Relaxed structures from a DFT study of SiHCl3 adsorbed on bare Cu(111)

They can include metastable forms and reference structures, such as a clean host or a free molecule. Learned potentials proposed many of the starting structures, and made any amorphous part.

A slab (Cl3Cu64HSi), relaxed in r2SCAN+rVV10 with the first 32 atoms held:
69
Lattice="10.07 0 0 -5.035 8.7209 0 0 0 27" pbc="T T F"
Cu 0 1.454 5
Cu 2.518 1.454 5
Cu 5.035 1.454 5
Cu 7.553 1.454 5
Cu -1.259 3.634 5
Cu 1.259 3.634 5
Cu 3.776 3.634 5
Cu 6.294 3.634 5
Cu -2.518 5.814 5
Cu 0 5.814 5
Cu 2.518 5.814 5
Cu 5.035 5.814 5
Cu -3.776 7.994 5
Cu -1.259 7.994 5
Cu 1.259 7.994 5
Cu 3.776 7.994 5
Cu 1.259 0.727 7.056
Cu 3.776 0.727 7.056
Cu 6.294 0.727 7.056
Cu 8.811 0.727 7.056
Cu 0 2.907 7.056
Cu 2.518 2.907 7.056
Cu 5.035 2.907 7.056
Cu 7.553 2.907 7.056
Cu -1.259 5.087 7.056
Cu 1.259 5.087 7.056
Cu 3.776 5.087 7.056
Cu 6.294 5.087 7.056
Cu -2.518 7.267 7.056
Cu 0 7.267 7.056
Cu 2.518 7.267 7.056
Cu 5.035 7.267 7.056
Cu 2.482 0.019 9.102
Cu 4.994 0.019 9.108
Cu 7.515 0.022 9.096
Cu 10.032 0.023 9.091
Cu 1.22 2.201 9.091
Cu 3.737 2.203 9.094
Cu 6.257 2.202 9.094
Cu 8.775 2.2 9.091
Cu -0.038 4.382 9.098
Cu 2.48 4.381 9.095
Cu 4.997 4.382 9.097
Cu 7.515 4.38 9.093
Cu -1.296 6.565 9.11
Cu 1.22 6.562 9.103
Cu 3.739 6.562 9.095
Cu 6.254 6.563 9.093
Cu -0.048 1.481 11.125
Cu 2.465 1.49 11.12
Cu 4.987 1.494 11.115
Cu 7.508 1.485 11.119
Cu -1.309 3.655 11.118
Cu 1.214 3.656 11.122
Cu 3.727 3.663 11.13
Cu 6.244 3.661 11.129
Cu -2.579 5.833 11.112
Cu -0.044 5.832 11.135
Cu 2.475 5.838 11.124
Cu 4.984 5.841 11.13
Cu -3.835 8.02 11.12
Cu 1.22 8.023 11.129
Cu 3.733 8.021 11.123
Cu -1.315 8.025 11.16
H -1.499 8.103 13.13
Cl -0.394 5.654 14.226
Si -0.685 7.668 14.308
Cl 1.118 8.611 14.271
Cl -1.671 8.142 16.014

A slab (Cl3Cu64HSi), relaxed in r2SCAN+rVV10 with the first 32 atoms held:
69
Lattice="10.07 0 0 -5.035 8.7209 0 0 0 27" pbc="T T F"
Cu 0 1.454 5
Cu 2.518 1.454 5
Cu 5.035 1.454 5
Cu 7.553 1.454 5
Cu -1.259 3.634 5
Cu 1.259 3.634 5
Cu 3.776 3.634 5
Cu 6.294 3.634 5
Cu -2.518 5.814 5
Cu 0 5.814 5
Cu 2.518 5.814 5
Cu 5.035 5.814 5
Cu -3.776 7.994 5
Cu -1.259 7.994 5
Cu 1.259 7.994 5
Cu 3.776 7.994 5
Cu 1.259 0.727 7.056
Cu 3.776 0.727 7.056
Cu 6.294 0.727 7.056
Cu 8.811 0.727 7.056
Cu 0 2.907 7.056
Cu 2.518 2.907 7.056
Cu 5.035 2.907 7.056
Cu 7.553 2.907 7.056
Cu -1.259 5.087 7.056
Cu 1.259 5.087 7.056
Cu 3.776 5.087 7.056
Cu 6.294 5.087 7.056
Cu -2.518 7.267 7.056
Cu 0 7.267 7.056
Cu 2.518 7.267 7.056
Cu 5.035 7.267 7.056
Cu 2.479 0.021 9.096
Cu 4.997 0.022 9.098
Cu 7.515 0.021 9.095
Cu 10.032 0.022 9.097
Cu 1.22 2.202 9.095
Cu 3.739 2.203 9.104
Cu 6.256 2.202 9.104
Cu 8.775 2.202 9.095
Cu -0.038 4.383 9.092
Cu 2.481 4.382 9.098
Cu 4.997 4.381 9.104
Cu 7.514 4.382 9.098
Cu -1.295 6.561 9.093
Cu 1.22 6.562 9.092
Cu 3.738 6.563 9.095
Cu 6.257 6.563 9.096
Cu -0.048 1.48 11.13
Cu 2.463 1.478 11.121
Cu 4.988 1.477 11.135
Cu 7.511 1.477 11.121
Cu -1.3 3.661 11.122
Cu 1.205 3.661 11.121
Cu 3.724 3.663 11.137
Cu 6.25 3.663 11.136
Cu -2.563 5.846 11.122
Cu -0.047 5.841 11.127
Cu 2.467 5.847 11.121
Cu 4.987 5.849 11.122
Cu -3.825 8.022 11.131
Cu -1.309 8.017 11.122
Cu 1.214 8.017 11.121
Cu 3.729 8.022 11.13
Cl 4.996 1.012 14.276
Cl 3.331 3.888 14.274
Cl 6.654 3.89 14.277
Si 4.993 2.93 14.949
H 4.992 2.93 16.416

A slab (Cl3Cu64HSi), relaxed in r2SCAN+rVV10 with the first 32 atoms held:
69
Lattice="10.07 0 0 -5.035 8.7209 0 0 0 27" pbc="T T F"
Cu 0 1.454 5
Cu 2.518 1.454 5
Cu 5.035 1.454 5
Cu 7.553 1.454 5
Cu -1.259 3.634 5
Cu 1.259 3.634 5
Cu 3.776 3.634 5
Cu 6.294 3.634 5
Cu -2.518 5.814 5
Cu 0 5.814 5
Cu 2.518 5.814 5
Cu 5.035 5.814 5
Cu -3.776 7.994 5
Cu -1.259 7.994 5
Cu 1.259 7.994 5
Cu 3.776 7.994 5
Cu 1.259 0.727 7.056
Cu 3.776 0.727 7.056
Cu 6.294 0.727 7.056
Cu 8.811 0.727 7.056
Cu 0 2.907 7.056
Cu 2.518 2.907 7.056
Cu 5.035 2.907 7.056
Cu 7.553 2.907 7.056
Cu -1.259 5.087 7.056
Cu 1.259 5.087 7.056
Cu 3.776 5.087 7.056
Cu 6.294 5.087 7.056
Cu -2.518 7.267 7.056
Cu 0 7.267 7.056
Cu 2.518 7.267 7.056
Cu 5.035 7.267 7.056
Cu 2.479 0.022 9.094
Cu 4.998 0.022 9.1
Cu 7.513 0.022 9.099
Cu 10.034 0.022 9.092
Cu 1.222 2.2 9.092
Cu 3.736 2.202 9.093
Cu 6.255 2.202 9.097
Cu 8.776 2.201 9.093
Cu -0.039 4.384 9.099
Cu 2.48 4.384 9.098
Cu 4.997 4.382 9.096
Cu 7.514 4.383 9.097
Cu -1.296 6.562 9.1
Cu 1.22 6.563 9.114
Cu 3.737 6.561 9.098
Cu 6.255 6.564 9.093
Cu -0.047 1.481 11.126
Cu 2.469 1.481 11.127
Cu 4.983 1.488 11.122
Cu 7.506 1.488 11.12
Cu -1.312 3.656 11.12
Cu 1.213 3.652 11.117
Cu 3.73 3.659 11.126
Cu 6.244 3.663 11.13
Cu -2.574 5.841 11.122
Cu -0.056 5.839 11.141
Cu 2.476 5.838 11.142
Cu 4.991 5.841 11.126
Cu -3.824 8.022 11.127
Cu -1.314 8.026 11.122
Cu 1.209 8.03 11.14
Cu 3.737 8.024 11.117
H 2.575 5.78 13.444
Cl -0.198 5.469 14.197
Cl 1.463 8.34 14.196
Si 1.635 6.324 14.451
Cl 2.299 5.941 16.327

A slab (Cl3Cu64HSi), relaxed in r2SCAN+rVV10 with the first 32 atoms held:
69
Lattice="10.07 0 0 -5.035 8.7209 0 0 0 27" pbc="T T F"
Cu 0 1.454 5
Cu 2.518 1.454 5
Cu 5.035 1.454 5
Cu 7.553 1.454 5
Cu -1.259 3.634 5
Cu 1.259 3.634 5
Cu 3.776 3.634 5
Cu 6.294 3.634 5
Cu -2.518 5.814 5
Cu 0 5.814 5
Cu 2.518 5.814 5
Cu 5.035 5.814 5
Cu -3.776 7.994 5
Cu -1.259 7.994 5
Cu 1.259 7.994 5
Cu 3.776 7.994 5
Cu 1.259 0.727 7.056
Cu 3.776 0.727 7.056
Cu 6.294 0.727 7.056
Cu 8.811 0.727 7.056
Cu 0 2.907 7.056
Cu 2.518 2.907 7.056
Cu 5.035 2.907 7.056
Cu 7.553 2.907 7.056
Cu -1.259 5.087 7.056
Cu 1.259 5.087 7.056
Cu 3.776 5.087 7.056
Cu 6.294 5.087 7.056
Cu -2.518 7.267 7.056
Cu 0 7.267 7.056
Cu 2.518 7.267 7.056
Cu 5.035 7.267 7.056
Cu 2.479 0.021 9.092
Cu 4.997 0.022 9.095
Cu 7.515 0.022 9.096
Cu 10.034 0.021 9.092
Cu 1.221 2.202 9.098
Cu 3.739 2.201 9.095
Cu 6.256 2.202 9.098
Cu 8.774 2.201 9.096
Cu -0.037 4.383 9.104
Cu 2.479 4.382 9.104
Cu 4.999 4.382 9.095
Cu 7.514 4.382 9.095
Cu -1.295 6.562 9.098
Cu 1.221 6.562 9.104
Cu 3.738 6.562 9.098
Cu 6.256 6.563 9.092
Cu -0.05 1.476 11.121
Cu 2.473 1.476 11.121
Cu 4.988 1.481 11.13
Cu 7.504 1.482 11.131
Cu -1.313 3.658 11.122
Cu 1.212 3.657 11.135
Cu 3.735 3.657 11.121
Cu 6.246 3.661 11.13
Cu -2.571 5.841 11.121
Cu -0.052 5.844 11.136
Cu 2.474 5.843 11.135
Cu 4.994 5.841 11.121
Cu -3.823 8.021 11.127
Cu -1.309 8.027 11.121
Cu 1.211 8.029 11.121
Cu 3.731 8.026 11.122
Cl 1.211 3.188 14.27
Cl -0.431 6.076 14.281
Cl 2.892 6.057 14.272
Si 1.226 5.106 14.947
H 1.231 5.102 16.414

A slab (Cl3Cu64HSi), relaxed in r2SCAN+rVV10 with the first 32 atoms held:
69
Lattice="10.07 0 0 -5.035 8.7209 0 0 0 27" pbc="T T F"
Cu 0 1.454 5
Cu 2.518 1.454 5
Cu 5.035 1.454 5
Cu 7.553 1.454 5
Cu -1.259 3.634 5
Cu 1.259 3.634 5
Cu 3.776 3.634 5
Cu 6.294 3.634 5
Cu -2.518 5.814 5
Cu 0 5.814 5
Cu 2.518 5.814 5
Cu 5.035 5.814 5
Cu -3.776 7.994 5
Cu -1.259 7.994 5
Cu 1.259 7.994 5
Cu 3.776 7.994 5
Cu 1.259 0.727 7.056
Cu 3.776 0.727 7.056
Cu 6.294 0.727 7.056
Cu 8.811 0.727 7.056
Cu 0 2.907 7.056
Cu 2.518 2.907 7.056
Cu 5.035 2.907 7.056
Cu 7.553 2.907 7.056
Cu -1.259 5.087 7.056
Cu 1.259 5.087 7.056
Cu 3.776 5.087 7.056
Cu 6.294 5.087 7.056
Cu -2.518 7.267 7.056
Cu 0 7.267 7.056
Cu 2.518 7.267 7.056
Cu 5.035 7.267 7.056
Cu 2.494 0.003 9.118
Cu 4.99 0.013 9.1
Cu 7.521 0.021 9.078
Cu 10.046 0.012 9.105
Cu 1.221 2.193 9.086
Cu 3.747 2.212 9.108
Cu 6.263 2.212 9.101
Cu 8.779 2.2 9.092
Cu -0.042 4.38 9.085
Cu 2.496 4.369 9.112
Cu 5.006 4.378 9.12
Cu 7.503 4.382 9.115
Cu 3.755 6.548 9.113
Cu -1.289 6.571 9.087
Cu 1.219 6.556 9.093
Cu 6.25 6.551 9.116
Cu -0.05 1.478 11.121
Cu 2.452 1.486 11.098
Cu 5.006 1.468 11.092
Cu 7.52 1.468 11.118
Cu -1.295 3.642 11.122
Cu 1.196 3.648 11.117
Cu -2.541 5.831 11.12
Cu -0.034 5.816 11.123
Cu 2.443 5.847 11.108
Cu 1.243 8.022 11.105
Cu 3.721 8.026 11.115
Cu 3.691 3.631 11.177
Cu 6.273 3.629 11.176
Cu 4.976 5.854 11.176
Cu -3.841 8.027 11.162
Cu -1.258 8.057 11.201
H -1.158 8.18 12.908
Cl 4.939 4.361 13.022
Si -2.089 6.892 13.072
Cl -3.692 7.759 14.093
Cl -1.04 5.815 14.488

A slab (Cl3Cu64HSi), relaxed in rev-vdW-DF2 with the first 32 atoms held:
69
Lattice="10.204 0 0 -5.102 8.8369 0 0 0 27.3591" pbc="T T F"
Cu 0 1.473 5.066
Cu 2.551 1.473 5.066
Cu 5.102 1.473 5.066
Cu 7.653 1.473 5.066
Cu -1.276 3.682 5.066
Cu 1.276 3.682 5.066
Cu 3.826 3.682 5.066
Cu 6.378 3.682 5.066
Cu -2.551 5.891 5.066
Cu 0 5.891 5.066
Cu 2.551 5.891 5.066
Cu 5.102 5.891 5.066
Cu -3.826 8.1 5.066
Cu -1.276 8.1 5.066
Cu 1.276 8.1 5.066
Cu 3.826 8.1 5.066
Cu 1.276 0.737 7.15
Cu 3.826 0.737 7.15
Cu 6.378 0.737 7.15
Cu 8.928 0.737 7.15
Cu 0 2.946 7.15
Cu 2.551 2.946 7.15
Cu 5.102 2.946 7.15
Cu 7.653 2.946 7.15
Cu -1.276 5.155 7.15
Cu 1.276 5.155 7.15
Cu 3.826 5.155 7.15
Cu 6.378 5.155 7.15
Cu -2.551 7.364 7.15
Cu 0 7.364 7.15
Cu 2.552 7.364 7.15
Cu 5.102 7.364 7.15
Cu 2.517 0.019 9.215
Cu 5.068 0.019 9.216
Cu 7.62 0.019 9.214
Cu 10.17 0.02 9.217
Cu 1.241 2.229 9.215
Cu 3.793 2.229 9.219
Cu 6.344 2.229 9.219
Cu 8.896 2.229 9.214
Cu -0.034 4.439 9.213
Cu 2.517 4.438 9.216
Cu 5.068 4.438 9.219
Cu 7.619 4.438 9.216
Cu -1.308 6.646 9.213
Cu 1.241 6.647 9.213
Cu 3.792 6.648 9.215
Cu 6.344 6.648 9.215
Cu -0.041 1.496 11.279
Cu 2.506 1.495 11.272
Cu 5.061 1.494 11.278
Cu 7.616 1.494 11.272
Cu -1.313 3.706 11.272
Cu 1.231 3.706 11.272
Cu 3.783 3.707 11.278
Cu 6.339 3.707 11.278
Cu -2.59 5.918 11.272
Cu -0.041 5.915 11.277
Cu 2.508 5.918 11.272
Cu 5.061 5.919 11.272
Cu -3.868 8.124 11.28
Cu -1.318 8.121 11.272
Cu 1.236 8.121 11.272
Cu 3.786 8.124 11.279
Cl 5.064 1.039 14.578
Cl 3.392 3.933 14.586
Cl 6.734 3.936 14.577
Si 5.065 2.968 15.261
H 5.069 2.966 16.737

A slab (Cl3Cu64HSi), relaxed in vdW-DF2 with the first 32 atoms held:
69
Lattice="10.6168 0 0 -5.3084 9.1944 0 0 0 28.4661" pbc="T T F"
Cu 0 1.533 5.271
Cu 2.655 1.533 5.271
Cu 5.308 1.533 5.271
Cu 7.963 1.533 5.271
Cu -1.327 3.831 5.271
Cu 1.327 3.831 5.271
Cu 3.981 3.831 5.271
Cu 6.636 3.831 5.271
Cu -2.655 6.13 5.271
Cu 0 6.13 5.271
Cu 2.655 6.13 5.271
Cu 5.308 6.13 5.271
Cu -3.981 8.428 5.271
Cu -1.327 8.428 5.271
Cu 1.327 8.428 5.271
Cu 3.981 8.428 5.271
Cu 1.327 0.766 7.439
Cu 3.981 0.766 7.439
Cu 6.636 0.766 7.439
Cu 9.289 0.766 7.439
Cu 0 3.065 7.439
Cu 2.655 3.065 7.439
Cu 5.308 3.065 7.439
Cu 7.963 3.065 7.439
Cu -1.327 5.363 7.439
Cu 1.327 5.363 7.439
Cu 3.981 5.363 7.439
Cu 6.636 5.363 7.439
Cu -2.655 7.662 7.439
Cu 0 7.662 7.439
Cu 2.655 7.662 7.439
Cu 5.308 7.662 7.439
Cu 2.63 0.012 9.588
Cu 5.285 0.012 9.587
Cu 7.94 0.013 9.587
Cu 10.593 0.014 9.589
Cu 1.302 2.312 9.587
Cu 3.957 2.311 9.588
Cu 6.613 2.312 9.588
Cu 9.267 2.312 9.588
Cu -0.024 4.612 9.586
Cu 2.629 4.611 9.587
Cu 5.285 4.612 9.588
Cu 7.94 4.611 9.588
Cu -1.35 6.909 9.586
Cu 1.303 6.909 9.586
Cu 3.957 6.91 9.587
Cu 6.612 6.91 9.588
Cu -0.024 1.546 11.746
Cu 2.627 1.545 11.738
Cu 5.285 1.544 11.736
Cu 7.941 1.544 11.739
Cu -1.349 3.845 11.741
Cu 1.3 3.845 11.74
Cu 3.955 3.846 11.734
Cu 6.613 3.845 11.737
Cu -2.677 6.145 11.74
Cu -0.024 6.143 11.745
Cu 2.629 6.146 11.74
Cu 5.284 6.146 11.738
Cu -4.005 8.442 11.745
Cu -1.352 8.44 11.74
Cu 1.304 8.44 11.741
Cu 3.957 8.442 11.746
Cl 5.215 1.163 15.335
Cl 3.522 4.086 15.339
Cl 6.9 4.091 15.337
Si 5.213 3.113 16.021
H 5.214 3.111 17.485

A slab (Cl3Cu64HSi), relaxed in rev-vdW-DF2 with the first 32 atoms held:
69
Lattice="10.204 0 0 -5.102 8.8369 0 0 0 27.3591" pbc="T T F"
Cu 0 1.473 5.066
Cu 2.551 1.473 5.066
Cu 5.102 1.473 5.066
Cu 7.653 1.473 5.066
Cu -1.276 3.682 5.066
Cu 1.276 3.682 5.066
Cu 3.826 3.682 5.066
Cu 6.378 3.682 5.066
Cu -2.551 5.891 5.066
Cu 0 5.891 5.066
Cu 2.551 5.891 5.066
Cu 5.102 5.891 5.066
Cu -3.826 8.1 5.066
Cu -1.276 8.1 5.066
Cu 1.276 8.1 5.066
Cu 3.826 8.1 5.066
Cu 1.276 0.737 7.15
Cu 3.826 0.737 7.15
Cu 6.378 0.737 7.15
Cu 8.928 0.737 7.15
Cu 0 2.946 7.15
Cu 2.551 2.946 7.15
Cu 5.102 2.946 7.15
Cu 7.653 2.946 7.15
Cu -1.276 5.155 7.15
Cu 1.276 5.155 7.15
Cu 3.826 5.155 7.15
Cu 6.378 5.155 7.15
Cu -2.551 7.364 7.15
Cu 0 7.364 7.15
Cu 2.552 7.364 7.15
Cu 5.102 7.364 7.15
Cu 2.531 0.003 9.233
Cu 5.059 0.011 9.218
Cu 7.624 0.02 9.196
Cu 10.181 0.012 9.219
Cu 1.24 2.221 9.204
Cu 3.801 2.242 9.227
Cu 6.348 2.24 9.22
Cu 8.898 2.228 9.211
Cu -0.04 4.436 9.202
Cu 2.533 4.426 9.23
Cu 5.076 4.436 9.24
Cu 7.605 4.441 9.238
Cu 1.238 6.642 9.21
Cu 3.808 6.634 9.23
Cu 6.339 6.634 9.234
Cu -1.305 6.657 9.209
Cu 2.489 1.503 11.246
Cu 5.077 1.485 11.239
Cu -0.044 1.493 11.272
Cu 7.625 1.484 11.268
Cu -1.306 3.686 11.268
Cu 1.217 3.694 11.264
Cu 3.744 3.675 11.323
Cu 6.363 3.674 11.319
Cu -2.573 5.907 11.275
Cu -0.028 5.89 11.266
Cu 2.481 5.924 11.254
Cu 5.048 5.936 11.319
Cu -3.887 8.133 11.293
Cu 1.264 8.126 11.252
Cu 3.777 8.131 11.264
Cu -1.273 8.167 11.344
H -1.174 8.271 13.076
Cl 5.016 4.423 13.176
Si -2.072 6.955 13.248
Cl -3.652 7.751 14.373
Cl -0.912 5.86 14.591

A slab (Cl3Cu64HSi), relaxed in vdW-DF2 with the first 32 atoms held:
69
Lattice="10.6168 0 0 -5.3084 9.1944 0 0 0 28.4661" pbc="T T F"
Cu 0 1.533 5.271
Cu 2.655 1.533 5.271
Cu 5.308 1.533 5.271
Cu 7.963 1.533 5.271
Cu -1.327 3.831 5.271
Cu 1.327 3.831 5.271
Cu 3.981 3.831 5.271
Cu 6.636 3.831 5.271
Cu -2.655 6.13 5.271
Cu 0 6.13 5.271
Cu 2.655 6.13 5.271
Cu 5.308 6.13 5.271
Cu -3.981 8.428 5.271
Cu -1.327 8.428 5.271
Cu 1.327 8.428 5.271
Cu 3.981 8.428 5.271
Cu 1.327 0.766 7.439
Cu 3.981 0.766 7.439
Cu 6.636 0.766 7.439
Cu 9.289 0.766 7.439
Cu 0 3.065 7.439
Cu 2.655 3.065 7.439
Cu 5.308 3.065 7.439
Cu 7.963 3.065 7.439
Cu -1.327 5.363 7.439
Cu 1.327 5.363 7.439
Cu 3.981 5.363 7.439
Cu 6.636 5.363 7.439
Cu -2.655 7.662 7.439
Cu 0 7.662 7.439
Cu 2.655 7.662 7.439
Cu 5.308 7.662 7.439
Cu 2.632 -0.001 9.573
Cu 5.287 0.006 9.565
Cu 7.947 0.015 9.564
Cu 10.602 0.008 9.585
Cu 1.303 2.305 9.578
Cu 3.967 2.33 9.602
Cu 6.614 2.328 9.598
Cu 9.268 2.315 9.586
Cu -0.035 4.607 9.573
Cu 2.656 4.599 9.599
Cu 5.293 4.611 9.621
Cu 7.928 4.632 9.649
Cu -1.355 6.902 9.559
Cu 1.302 6.909 9.567
Cu 3.987 6.894 9.603
Cu 6.631 6.882 9.651
Cu -0.027 1.54 11.742
Cu 2.609 1.522 11.716
Cu 5.29 1.491 11.702
Cu 7.95 1.523 11.731
Cu -1.328 3.81 11.745
Cu 1.28 3.833 11.719
Cu 0.009 6.139 11.701
Cu 2.591 6.17 11.695
Cu 1.317 8.447 11.72
Cu -4.013 8.475 11.74
Cu -1.336 8.468 11.7
Cu 3.949 8.455 11.727
Cu 3.872 3.778 11.781
Cu 6.653 3.795 11.763
Cu 5.293 6.208 11.785
Cu -2.569 6.195 11.861
Cl 5.162 4.579 13.662
Si -1.998 6.475 14.146
H -0.77 7.138 14.646
Cl -1.897 4.548 15.045
Cl -3.549 7.555 15.117
